Relaxed structures: P63/mmc NiSb(10-10) on P-43m Cu3NbSe4(100)

6 cells of NiSb(10-10) on 4 of Cu3NbSe4(100), with [1-210] along [011]; the film is strained by +3.9% and +1.6% in the plane and −2.3% along its normal. The learned potential PET-MAD placed the film on the substrate, for up to three pairs of terminations. DFT then relaxed up to 6 Å on each side of the interface, with the rest of the substrate held and the rest of the film rigid, and the same atoms of each slab alone.

The interface (48 Cu, 16 Nb, 48 Ni, 48 Sb and 64 Se atoms), relaxed in r2SCAN+rVV10:
224
Lattice="5.6223 5.6223 0 -11.2445 11.2445 0 0 0 50.4" pbc="T T F"
Cu 2.804 2.813 7.598
Cu -2.818 8.436 7.598
Se 1.373 1.376 8.734
Se -1.383 4.239 8.713
Se 4.245 4.243 8.732
Se -4.249 6.998 8.734
Se 1.382 7.003 8.71
Se -7.005 9.861 8.713
Se -1.377 9.865 8.732
Se -4.24 12.625 8.71
Nb 2.81 8.432 10.044
Nb -2.812 14.054 10.044
Cu -0.012 2.856 10.135
Cu -2.77 5.608 10.133
Cu 2.76 5.633 10.135
Cu 0.01 8.381 10.134
Cu -5.634 8.478 10.135
Cu -8.393 11.23 10.133
Cu -2.862 11.255 10.135
Cu -5.613 14.003 10.134
Nb 2.809 2.81 10.183
Nb -2.813 8.432 10.183
Se 4.21 7.029 11.505
Se 1.406 9.831 11.505
Se -1.412 12.651 11.505
Se -4.216 15.453 11.505
Se 1.393 4.223 11.57
Se -1.401 7.014 11.568
Se -4.229 9.846 11.57
Se -7.024 12.637 11.568
Cu -2.811 2.811 12.927
Cu 2.811 2.811 12.927
Cu -8.433 8.433 12.927
Cu -2.811 8.433 12.927
Se 1.397 1.397 14.324
Se -1.397 4.226 14.324
Se 4.226 4.225 14.324
Se -4.226 7.019 14.324
Se 1.397 7.019 14.324
Se -7.019 9.848 14.324
Se -1.397 9.848 14.324
Se -4.226 12.641 14.324
Nb -2.811 2.811 15.738
Cu 0 2.811 15.738
Nb 2.811 2.811 15.738
Cu -2.811 5.622 15.738
Cu 2.811 5.622 15.738
Nb -8.433 8.433 15.738
Cu -5.622 8.433 15.738
Nb -2.811 8.433 15.738
Cu 0 8.433 15.738
Cu -8.433 11.244 15.738
Cu -2.811 11.245 15.738
Cu -5.622 14.056 15.738
Se -1.397 1.397 17.153
Se -4.226 4.226 17.153
Se 1.397 4.226 17.153
Se -7.019 7.019 17.153
Se -1.397 7.019 17.153
Se -9.848 9.848 17.153
Se -4.225 9.848 17.153
Se -7.019 12.641 17.153
Cu -2.811 2.811 18.549
Cu 2.811 2.811 18.549
Cu -8.433 8.433 18.549
Cu -2.811 8.433 18.549
Se 1.397 1.397 19.946
Se -1.397 4.226 19.946
Se 4.226 4.225 19.946
Se -4.226 7.019 19.946
Se 1.397 7.019 19.946
Se -7.019 9.848 19.946
Se -1.397 9.848 19.946
Se -4.226 12.641 19.946
Nb -2.811 2.811 21.36
Cu 0 2.811 21.36
Nb 2.811 2.811 21.36
Cu -2.811 5.622 21.36
Cu 2.811 5.622 21.36
Nb -8.433 8.433 21.36
Cu -5.622 8.433 21.36
Nb -2.811 8.433 21.36
Cu 0 8.433 21.36
Cu -8.433 11.244 21.36
Cu -2.811 11.245 21.36
Cu -5.622 14.056 21.36
Se -1.397 1.397 22.775
Se -4.226 4.226 22.775
Se 1.397 4.226 22.775
Se -7.019 7.019 22.775
Se -1.397 7.019 22.775
Se -9.848 9.848 22.775
Se -4.225 9.848 22.775
Se -7.019 12.641 22.775
Cu -2.807 2.809 24.125
Cu -8.434 8.437 24.144
Cu -2.811 8.436 24.17
Cu -8.427 14.052 24.188
Se -1.377 4.21 25.466
Se -4.222 7.027 25.542
Se 1.415 7.002 25.467
Se -1.402 9.847 25.541
Se -7.012 9.86 25.523
Se -4.235 12.637 25.523
Se -9.817 12.624 25.582
Se -7 15.442 25.582
Nb -2.796 2.799 26.884
Cu 0.01 2.841 26.893
Cu -2.767 5.609 26.853
Cu 2.784 5.616 26.893
Nb -8.418 8.421 26.907
Cu 0.016 8.393 26.853
Cu -5.596 8.478 26.933
Cu -2.852 11.222 26.933
Nb 2.809 2.816 27.029
Nb -2.787 8.412 26.992
Cu -8.372 11.247 26.996
Cu -5.622 13.997 26.996
Se -1.317 6.942 28.249
Se -1.408 1.411 28.333
Se -4.193 4.196 28.292
Se 1.338 4.288 28.294
Se -6.981 6.984 28.293
Se -9.815 9.818 28.373
Se -4.195 9.82 28.377
Se -7.037 12.663 28.435
Cu -8.375 8.378 29.671
Cu -2.775 2.778 29.835
Sb 0.684 2.147 30.979
Sb 3.478 4.941 30.979
Sb -3.125 5.938 31
Sb -0.313 8.75 31
Sb -6.78 9.776 31.034
Sb -4.151 12.405 31.034
Ni -1.72 1.723 31.961
Ni -3.584 3.586 32.035
Ni 1.152 4.472 32.099
Ni -5.416 5.419 32.111
Ni -0.811 6.436 32.118
Ni -7.378 7.38 32.056
Ni -9.171 9.173 32.064
Ni -11.129 11.132 32.098
Ni -8.286 13.911 32.139
Ni -2.621 8.246 32.151
Ni -4.526 10.15 32.17
Ni -6.394 12.019 32.171
Sb -1.218 4.053 32.94
Sb 1.571 6.843 32.94
Sb -5.018 7.797 32.957
Sb -2.172 10.643 32.958
Sb -8.751 11.529 32.962
Sb -5.905 14.376 32.963
Sb -0.814 0.816 34.236
Sb -8.269 8.271 34.25
Sb 2.032 3.593 34.29
Sb -4.492 4.494 34.26
Sb -1.7 7.325 34.298
Sb -5.458 11.083 34.323
Ni -0.313 3.132 35.3
Ni -2.161 4.98 35.309
Ni 2.493 5.938 35.3
Ni -4.06 6.862 35.292
Ni 0.645 7.785 35.309
Ni -5.92 8.724 35.303
Ni -1.237 9.685 35.292
Ni -7.819 10.622 35.309
Ni -3.099 11.545 35.303
Ni -9.682 12.477 35.287
Ni -4.998 13.444 35.309
Ni -6.853 15.307 35.287
Sb -2.647 2.649 36.377
Sb 0.164 5.46 36.377
Sb -6.395 6.397 36.377
Sb -3.584 9.209 36.377
Sb -10.143 10.146 36.377
Sb -7.332 12.957 36.377
Sb 0.633 2.179 37.526
Sb 3.444 4.991 37.526
Sb -3.115 5.928 37.526
Sb -0.304 8.739 37.526
Sb -6.864 9.676 37.526
Sb -4.052 12.487 37.526
Ni -1.699 1.703 38.602
Ni 1.112 4.514 38.602
Ni -5.447 5.451 38.602
Ni -0.784 6.404 38.602
Ni -2.636 8.262 38.602
Ni -9.195 9.2 38.602
Ni 2.027 9.215 38.602
Ni -4.532 10.152 38.602
Ni -6.384 12.011 38.602
Ni -1.721 12.963 38.602
Ni -8.281 13.9 38.602
Ni -5.469 16.712 38.602
Sb -1.241 4.053 39.609
Sb 1.57 6.864 39.609
Sb -4.989 7.802 39.609
Sb -2.178 10.613 39.609
Sb -8.737 11.55 39.609
Sb -5.926 14.361 39.609
Sb 2.036 3.582 40.943
Sb 4.847 6.393 40.943
Sb -1.713 7.33 40.943
Sb 1.099 10.141 40.943
Sb -5.461 11.078 40.943
Sb -2.65 13.889 40.943
Ni -0.338 3.146 41.781
Ni -2.148 4.953 41.782
Ni 2.473 5.958 41.781
Ni -4.086 6.895 41.781
Ni 0.664 7.764 41.782
Ni -5.896 8.701 41.782
Ni -1.275 9.706 41.781
Ni -7.835 10.643 41.781
Ni -3.085 11.513 41.782
Ni -9.644 12.45 41.782
Ni -5.023 13.454 41.781
Ni -6.833 15.261 41.782
Sb 0.164 5.456 42.889
Sb 2.975 8.267 42.889
Sb -3.584 9.204 42.889
Sb -0.773 12.015 42.889
Sb -7.333 12.952 42.889
Sb -4.522 15.763 42.889

The strained slab of P63/mmc NiSb(10-10) alone (48 Ni and 48 Sb atoms), relaxed in r2SCAN+rVV10:
96
Lattice="5.6223 5.6223 0 -11.2445 11.2445 0 0 0 25.6" pbc="T T F"
Sb 0.637 2.175 6.826
Sb 3.448 4.986 6.826
Sb -3.112 5.923 6.826
Sb -0.301 8.734 6.826
Sb -6.86 9.671 6.826
Sb -4.049 12.482 6.826
Ni -1.673 1.673 7.965
Ni -3.613 3.613 7.965
Ni 1.138 4.484 7.965
Ni -5.421 5.421 7.965
Ni -0.802 6.425 7.965
Ni -7.362 7.362 7.965
Ni -2.61 8.232 7.965
Ni -9.17 9.169 7.965
Ni -4.551 10.173 7.965
Ni -11.11 11.11 7.965
Ni -6.359 11.98 7.965
Ni -8.299 13.921 7.965
Sb -1.238 4.049 8.786
Sb 1.573 6.86 8.786
Sb -4.986 7.797 8.786
Sb -2.175 10.608 8.786
Sb -8.734 11.545 8.786
Sb -5.923 14.356 8.786
Sb -0.768 0.77 10.138
Sb 2.043 3.582 10.138
Sb -4.516 4.519 10.138
Sb -1.705 7.33 10.138
Sb -8.264 8.267 10.138
Sb -5.453 11.078 10.138
Ni -0.31 3.123 11.153
Ni -2.163 4.977 11.153
Ni 2.501 5.935 11.153
Ni -4.058 6.872 11.153
Ni 0.648 7.788 11.153
Ni -5.911 8.725 11.153
Ni -1.247 9.683 11.153
Ni -7.806 10.62 11.153
Ni -3.1 11.536 11.153
Ni -9.659 12.473 11.153
Ni -4.995 13.431 11.153
Ni -6.848 15.284 11.153
Sb -2.642 2.645 12.225
Sb 0.169 5.457 12.225
Sb -6.39 6.393 12.225
Sb -3.579 9.205 12.225
Sb -10.138 10.142 12.225
Sb -7.327 12.953 12.225
Sb 0.638 2.175 13.373
Sb 3.449 4.987 13.373
Sb -3.111 5.924 13.373
Sb -0.299 8.735 13.373
Sb -6.859 9.672 13.373
Sb -4.048 12.483 13.373
Ni -1.694 1.699 14.449
Ni 1.117 4.51 14.449
Ni -5.442 5.447 14.449
Ni -0.779 6.4 14.45
Ni -2.631 8.258 14.449
Ni -9.191 9.196 14.449
Ni 2.032 9.211 14.45
Ni -4.527 10.148 14.45
Ni -6.379 12.007 14.449
Ni -1.716 12.959 14.45
Ni -8.276 13.896 14.45
Ni -5.465 16.708 14.45
Sb -1.236 4.049 15.456
Sb 1.575 6.861 15.456
Sb -4.984 7.798 15.456
Sb -2.173 10.609 15.456
Sb -8.732 11.546 15.456
Sb -5.921 14.357 15.456
Sb 2.041 3.578 16.79
Sb 4.852 6.389 16.79
Sb -1.708 7.326 16.79
Sb 1.104 10.137 16.79
Sb -5.456 11.074 16.79
Sb -2.645 13.885 16.79
Ni -0.333 3.143 17.629
Ni -2.143 4.949 17.63
Ni 2.478 5.954 17.629
Ni -4.082 6.891 17.629
Ni 0.668 7.761 17.63
Ni -5.891 8.697 17.63
Ni -1.27 9.702 17.629
Ni -7.83 10.639 17.629
Ni -3.08 11.509 17.63
Ni -9.639 12.446 17.63
Ni -5.019 13.45 17.629
Ni -6.828 15.257 17.63
Sb 0.169 5.452 18.736
Sb 2.98 8.263 18.736
Sb -3.58 9.2 18.736
Sb -0.768 12.011 18.736
Sb -7.328 12.948 18.736
Sb -4.517 15.759 18.736
